Relaxed structures from a DFT study of these cases:
- the Si-N pair (Si on Al's site and interstitial N) in Al (Fm-3m); 108-site supercell
- Si on Al's site in Al (Fm-3m); 108-site supercell
- interstitial N in Al (Fm-3m); 108-site supercell

They can include metastable forms, forms that only their symmetry keeps from distorting, and reference structures, such as a clean host or a free molecule. Many lattices were held, and may come from another functional. Learned potentials proposed many of the starting structures, and made any amorphous part.

A supercell with Si in place of Al and interstitial N (107 Al, 1 N and 1 Si atoms), relaxed in r2SCAN:
109
Lattice="0 0 11.9621 11.9621 0 0 0 11.9621 0" pbc="T T T"
Al 1.985 1.998 0.001
Al 3.984 3.991 0
Al 9.973 5.973 0.001
Al 0.004 7.971 0
N 7.049 11.037 0.926
Al 1.983 0.002 1.995
Al 10.004 0.004 1.986
Al 0.004 1.996 1.99
Al 3.977 2.007 1.99
Al 7.979 2.029 1.986
Al 1.984 3.997 1.999
Al 5.981 4.002 1.994
Al 9.971 3.991 1.99
Al 0.01 5.971 1.999
Al 3.982 5.975 1.992
Al 7.977 5.97 1.995
Al 5.98 7.944 1.995
Al 1.988 7.969 1.992
Al 9.982 7.964 1.99
Al 0.014 9.968 1.994
Al 3.956 9.967 1.995
Al 5.913 0.064 2.061
Al 8.038 9.901 2.061
Al 0.004 0 3.991
Al 3.969 0.004 4.006
Al 7.98 0.006 4.022
Al 1.984 2.006 3.997
Al 5.985 2.007 3.998
Al 9.973 1.999 3.989
Al 0.001 3.989 3.991
Al 3.975 3.998 4
Al 7.974 3.991 3.991
Al 1.995 5.983 3.991
Al 5.983 5.975 3.993
Al 9.981 5.971 3.997
Al 0.011 7.963 4
Al 3.985 7.972 3.99
Al 7.979 7.956 4.006
Al 1.988 9.97 3.993
Al 5.98 9.967 4.018
Al 9.982 9.972 3.998
Al 1.983 0.007 5.992
Al 5.98 0.002 5.992
Al 9.973 -0.001 5.989
Al 0 1.998 5.982
Al 3.977 2.006 5.991
Al 7.974 1.998 5.989
Al 1.99 3.995 5.985
Al 5.976 3.997 5.991
Al 9.973 3.988 5.982
Al 0.008 5.977 5.985
Al 3.983 5.983 5.98
Al 7.982 5.971 5.992
Al 1.995 7.971 5.98
Al 5.983 7.969 5.987
Al 9.981 7.965 5.991
Al 0.01 9.963 5.991
Al 3.982 9.97 5.987
Al 7.977 9.968 5.992
Al 0.007 0.009 7.968
Al 3.984 0 7.971
Al 7.978 0.003 7.961
Al 1.993 1.998 7.974
Al 5.985 1.996 7.971
Al 9.98 2.006 7.966
Al 0.008 3.995 7.967
Al 3.983 3.989 7.973
Al 7.983 3.994 7.968
Al 1.99 5.977 7.967
Al 5.976 5.971 7.965
Al 9.973 5.98 7.974
Al 0.001 7.971 7.973
Al 3.975 7.963 7.964
Al 7.974 7.971 7.971
Al 1.984 9.963 7.965
Al 5.981 9.968 7.96
Al 9.971 9.972 7.971
Al 5.989 0.004 9.933
Al 7.979 9.976 9.933
Al 1.985 -0.001 9.964
Al 9.979 0.004 9.958
Al 0.008 2.006 9.957
Al 3.985 1.999 9.964
Al 7.979 2.004 9.958
Al 1.993 3.988 9.964
Al 5.985 3.991 9.966
Al 9.98 3.996 9.957
Al 0 5.98 9.964
Al 3.977 5.971 9.956
Al 7.974 5.973 9.964
Al 1.984 7.965 9.956
Al 5.985 7.964 9.955
Al 9.973 7.973 9.964
Al 0.004 9.972 9.966
Al 3.977 9.972 9.955
Si 8.076 0.102 11.861
Al 5.913 9.901 11.899
Al 0.014 0.003 11.959
Al 3.953 0.006 11.956
Al 5.989 2.029 11.958
Al 9.979 2.004 11.958
Al 0.007 3.994 11.953
Al 7.978 4.001 11.959
Al 1.983 5.971 11.955
Al 5.98 5.97 11.96
Al 7.98 7.941 11.956
Al 3.969 7.956 11.958
Al 1.983 9.968 11.96
Al 10.004 9.976 11.958

A supercell with Si in place of Al and interstitial N (107 Al, 1 N and 1 Si atoms), relaxed in r2SCAN:
109
Lattice="0 0 11.9621 11.9621 0 0 0 11.9621 0" pbc="T T T"
Al 0.01 0.003 0.017
Al 3.983 0 0.005
Al 2.002 1.993 0.005
Al 5.968 1.985 0.016
Al 9.977 2.002 0.049
Al 0.009 3.996 0.01
Al 3.982 3.995 0.011
Al 7.978 3.998 0.017
Al 1.997 5.984 0.005
Al 5.971 5.992 0.01
Al 9.968 5.989 0.005
Al 0.007 7.969 0.011
Al 3.995 7.982 0.003
Al 7.975 7.971 0.005
Al 2.004 9.959 0.01
Al 5.989 9.977 0.005
Al 9.959 9.955 0.016
Si 7.992 0.018 0.07
Al 5.986 0 1.985
Al 9.963 0 1.994
Al 0.007 1.991 2.002
Al 3.979 1.997 2.002
Al 7.974 1.988 1.994
Al 1.996 3.991 1.996
Al 5.975 3.995 2
Al 9.966 3.994 2.002
Al 0.003 5.984 1.996
Al 3.983 5.988 1.999
Al 7.968 5.993 2.005
Al 2 7.971 1.999
Al 5.981 7.979 1.99
Al 9.972 7.966 2.002
Al 0.008 9.962 2
Al 3.991 9.968 1.99
Al 7.975 9.974 1.985
Al 2.006 11.956 2.005
Al 0.004 0.001 3.975
Al 7.974 -0.001 3.969
Al 2.005 2 3.977
Al 5.978 1.99 3.974
Al 9.968 1.993 3.969
Al 0.012 3.999 3.981
Al 3.986 3.992 3.988
Al 7.975 3.991 3.975
Al 1.999 5.987 3.983
Al 5.977 5.983 3.985
Al 9.975 5.993 3.977
Al 0.005 7.973 3.988
Al 3.982 7.969 3.984
Al 7.968 7.969 3.97
Al 1.996 9.965 3.985
Al 5.973 9.96 3.973
Al 9.965 9.966 3.974
Al 3.981 11.955 3.97
Al 7.969 1.997 5.936
Al 9.971 11.956 5.936
Al 2.002 0 5.977
Al 5.966 0.002 5.966
Al 0.015 1.992 5.97
Al 3.979 1.992 5.976
Al 2.003 4 5.971
Al 5.971 3.995 5.975
Al 9.967 4.002 5.97
Al 0.013 5.99 5.971
Al 3.984 5.983 5.978
Al 7.975 5.989 5.977
Al 1.996 7.971 5.978
Al 5.971 7.966 5.97
Al 9.966 7.967 5.976
Al 0.008 9.959 5.975
Al 3.979 9.958 5.97
Al 7.977 9.953 5.966
Al 10.036 2.061 7.91
Al 7.9 11.887 7.906
Al 2.005 1.995 7.973
Al 5.937 1.996 7.973
Al 0.012 4 7.979
Al 3.977 3.993 7.976
Al 7.967 4.028 7.975
Al 2.004 5.991 7.966
Al 5.976 5.99 7.976
Al 9.97 5.993 7.973
Al 0.006 7.964 7.976
Al 3.975 7.962 7.967
Al 7.972 7.964 7.977
Al 9.97 9.925 7.973
Al 2.003 9.963 7.976
Al 5.966 9.953 7.978
Al 0.041 11.955 7.975
Al 3.976 11.96 7.977
N 8.967 0.992 8.994
Al 0.041 1.996 9.978
Al 3.972 1.994 9.973
Al 2 3.991 9.968
Al 5.966 4.002 9.969
Al 9.97 4.029 9.978
Al 0.004 5.988 9.968
Al 3.977 5.991 9.976
Al 7.971 5.994 9.972
Al 2.004 7.965 9.976
Al 5.977 7.968 9.971
Al 9.969 7.959 9.973
Al 7.968 9.927 9.981
Al 0.014 9.954 9.969
Al 3.98 9.964 9.971
Al 2.007 11.959 9.972
Al 5.939 11.955 9.981
Al 7.892 2.057 10.064
Al 10.031 11.879 10.064

A supercell with Si in place of Al and interstitial N (107 Al, 1 N and 1 Si atoms), relaxed in r2SCAN:
109
Lattice="0 0 11.9621 11.9621 0 0 0 11.9621 0" pbc="T T T"
Al 3.992 0.004 0.045
Al 11.949 -0.001 0.006
Al 1.986 2.002 0.008
Al 5.988 1.999 0.012
Al 9.965 1.992 0.01
Al 3.993 3.991 0.006
Al 7.986 3.99 0.011
Al 11.954 3.982 0.004
Al 1.983 5.971 0.01
Al 5.98 5.972 0.006
Al 9.969 5.979 0.003
Al 3.993 7.964 0.016
Al 7.986 7.97 0.011
Al 11.947 7.97 0.012
Al 1.982 9.972 0.014
Al 5.998 9.968 0.048
Al 9.966 9.979 0.008
Si 7.999 11.96 0.024
Al 5.994 0.002 1.995
Al 9.969 0.008 1.994
Al 3.992 1.994 1.999
Al 7.985 1.992 1.99
Al 11.955 1.994 1.99
Al 1.989 3.988 1.994
Al 5.991 3.994 2.001
Al 9.969 3.987 1.994
Al 3.983 5.971 2.003
Al 7.978 5.979 1.995
Al 11.956 5.975 1.998
Al 1.983 7.965 2.002
Al 5.985 7.972 1.999
Al 9.966 7.977 1.992
Al 3.988 9.969 2.005
Al 7.982 9.979 1.991
Al 11.948 9.967 2
Al 1.99 11.96 2.002
Al 3.991 0.004 3.968
Al 7.981 -0.001 3.975
Al 11.946 0.006 3.971
Al 1.983 2.004 3.976
Al 5.984 1.996 3.975
Al 9.964 1.994 3.98
Al 3.981 4 3.977
Al 7.978 3.982 3.98
Al 11.955 3.993 3.981
Al 1.992 5.981 3.989
Al 5.988 5.97 3.975
Al 9.973 5.975 3.981
Al 0 7.971 3.988
Al 3.989 7.969 3.98
Al 7.987 7.97 3.972
Al 1.988 9.97 3.977
Al 5.988 9.968 3.971
Al 9.975 9.967 3.973
Al 5.986 0.007 5.937
Al 3.983 9.964 5.938
Al 3.992 2.01 5.965
Al 7.983 2.002 5.973
Al 11.951 2.004 5.97
Al 1.983 4 5.971
Al 5.981 3.994 5.977
Al 9.969 3.988 5.976
Al 0.001 5.981 5.979
Al 3.986 5.974 5.977
Al 7.984 5.971 5.97
Al 1.987 7.965 5.974
Al 5.979 7.962 5.967
Al 9.976 7.965 5.97
Al 7.989 9.972 5.969
Al 11.952 9.97 5.976
Al 1.979 11.96 5.966
Al 9.976 11.96 5.977
Al 3.914 0.082 7.901
Al 6.055 9.899 7.908
Al 8.02 0.004 7.979
Al 11.943 0.004 7.978
Al 1.977 2.01 7.979
Al 5.989 2.037 7.972
Al 9.973 1.994 7.979
Al 3.984 4.002 7.971
Al 7.98 3.991 7.98
Al 11.952 4 7.968
Al 1.989 5.974 7.974
Al 5.983 5.969 7.973
Al 9.978 5.971 7.97
Al 3.981 7.934 7.969
Al 7.99 7.964 7.981
Al 11.955 7.969 7.976
Al 1.95 9.964 7.97
Al 9.98 9.969 7.975
N 4.988 10.981 8.975
Al 1.949 0.007 9.974
Al 9.97 0.002 9.981
Al 3.985 2.037 9.976
Al 7.987 1.999 9.975
Al 11.95 1.996 9.971
Al 1.99 3.994 9.969
Al 5.985 4 9.973
Al 9.976 3.994 9.979
Al 3.985 5.969 9.971
Al 7.98 5.972 9.968
Al 11.95 5.97 9.976
Al 5.989 7.934 9.976
Al 1.98 7.962 9.966
Al 9.974 7.972 9.973
Al 3.921 9.899 10.042
Al 8.023 9.968 9.986
Al 11.946 9.968 9.975
Al 6.081 0.054 10.068
